Relaxed structures: P4/mmm TiAl(110) on Pm-3m BaSnO3(100)

1 cell of TiAl(110) on 1 of BaSnO3(100), with [001] along [010]; the film is strained by +3.9% and +1.5% in the plane and −2.6% along its normal. The learned potential PET-MAD placed the film on the substrate, for up to three pairs of terminations. DFT then relaxed up to 6 Å on each side of the interface, with the rest of the substrate held and the rest of the film rigid, and the same atoms of each slab alone.

The interface (6 Al, 5 Ba, 15 O, 5 Sn and 6 Ti atoms), relaxed in r2SCAN+rVV10:
37
Lattice="4.1233 0 0 0 4.1233 0 0 0 43.2" pbc="T T F"
O 2.059 2.06 6.52
Ba 0.001 4.122 6.644
O 0 2.06 8.58
Sn 2.061 2.059 8.559
O 2.062 4.122 8.581
O 2.061 2.062 10.63
Ba 4.121 4.12 10.659
O 2.062 0 12.693
O 0 2.062 12.693
Sn 2.062 2.062 12.693
Ba 0 0 14.755
O 2.062 2.062 14.755
O 2.062 0 16.816
O 0 2.062 16.816
Sn 2.062 2.062 16.816
Ba 0 0 18.878
O 2.062 2.062 18.878
Sn 2.063 2.063 20.938
O 2.063 0.001 20.978
O 0.002 2.063 20.971
Ba 0.003 0.002 22.999
O 2.064 2.064 23.023
O 0.004 2.065 25.046
O 2.067 0.003 25.144
Sn 2.066 2.065 25.067
Al 2.068 0.004 27.108
Ti 0.006 2.066 27.112
Ti 0.006 0.005 29.008
Al 2.068 2.066 29.03
Al 2.068 0.005 30.942
Ti 0.007 2.067 30.97
Ti 0.008 0.005 32.885
Al 2.067 2.068 32.885
Al 2.067 0.006 34.839
Ti 0.005 2.067 34.789
Ti 0.002 0.002 36.704
Al 2.062 2.067 36.725

The strained slab of P4/mmm TiAl(110) alone (6 Al and 6 Ti atoms), relaxed in r2SCAN+rVV10:
12
Lattice="4.1233 0 0 0 4.1233 0 0 0 23.04" pbc="T T F"
Al 2.076 0.006 6.721
Ti 0.014 2.067 6.738
Ti 0.015 0.008 8.644
Al 2.076 2.069 8.576
Al 2.076 0.008 10.546
Ti 0.015 2.07 10.553
Ti 0.016 0.008 12.47
Al 2.076 2.071 12.471
Al 2.075 0.009 14.424
Ti 0.013 2.07 14.374
Ti 0.01 0.005 16.29
Al 2.071 2.07 16.311

The interface (6 Al, 5 Ba, 15 O, 5 Sn and 6 Ti atoms), relaxed in r2SCAN+rVV10:
37
Lattice="4.1233 0 0 0 4.1233 0 0 0 44.8" pbc="T T F"
Sn 2.06 2.06 6.792
O 4.122 2.059 6.774
O 2.064 4.122 6.774
O 2.062 2.061 8.819
Ba 4.122 4.12 8.765
O 0.001 2.061 10.875
Sn 2.062 2.06 10.88
O 2.064 4.122 10.875
Ba 0 0 12.935
O 2.062 2.062 12.935
O 2.062 0 14.997
O 0 2.062 14.997
Sn 2.062 2.062 14.997
Ba 0 0 17.058
O 2.062 2.062 17.058
O 2.062 0 19.12
O 0 2.062 19.12
Sn 2.062 2.062 19.12
Ba 0 0 21.142
O 2.062 2.062 21.2
Sn 2.062 2.062 23.26
O 2.062 0 23.405
O 0.001 2.062 23.41
Ba 0 0.001 25.315
O 2.064 2.062 26.033
Ti 2.064 2.062 27.879
Al 0.003 0.001 28.466
Ti 2.065 0.001 30.23
Al 0.003 2.062 30.161
Al 0.003 0.001 32.12
Ti 2.065 2.063 32.153
Ti 2.066 0.001 34.069
Al 0.002 2.064 34.069
Al 0.001 0.002 36.023
Ti 2.063 2.063 35.973
Al 4.12 2.063 37.909
Ti 2.06 4.121 37.888
